Relaxed point defects in MnBe2P2 (P42/nmc)

Each is one defect in a periodic cell, named by the atoms that it adds and removes. Nearby atoms may have rearranged, and its site needn't be the most stable one. Unless it was free, the lattice is the bulk crystal's, which may come from another functional.

One interstitial H atom (Be16HMn8P16, net moment 1 μB), relaxed in r2SCAN with the lattice free:
41
Lattice="-7.2823 -0.0072 -0.0145 0.0072 7.3022 -0.0039 3.6145 -3.6423 -11.4432" pbc="T T T"
Mn -3.634 -0.016 -11.445
Mn -0.024 -0.016 -11.437
Mn -3.554 3.632 -11.44
Mn -0.254 3.637 -11.425
H -1.637 3.612 -10.662
P -3.614 -1.831 -9.825
P 0.048 -1.839 -9.835
P -3.61 1.797 -9.824
P 0.057 1.811 -9.837
Be -1.783 -1.821 -8.626
Be 1.848 -1.834 -8.619
Be -1.775 1.794 -8.629
Be 1.854 1.81 -8.618
Be 0.029 3.638 -8.55
Be -3.639 -0.018 -8.526
Be -0.009 -0.013 -8.538
Be -3.626 3.634 -8.547
P -1.798 3.637 -7.363
P -1.825 -0.012 -7.32
P 1.807 -0.013 -7.323
P 1.836 3.641 -7.324
Mn -5.463 1.803 -5.724
Mn -1.777 1.838 -5.737
Mn -1.774 5.442 -5.745
Mn -5.461 5.462 -5.722
P -3.601 1.823 -4.141
P -0.009 1.799 -4.082
P -3.598 5.449 -4.142
P -0.004 5.46 -4.084
Be -3.618 -0.015 -2.962
Be -0.081 -0.021 -2.878
Be -5.43 1.848 -2.878
Be -3.606 3.637 -2.919
Be -0.001 3.632 -2.887
Be -5.427 5.447 -2.879
Be -1.829 1.793 -2.763
Be -1.826 5.476 -2.765
P -5.451 0.002 -1.75
P -5.437 3.649 -1.638
P -1.808 3.634 -1.592
P -1.878 -0.017 -1.518
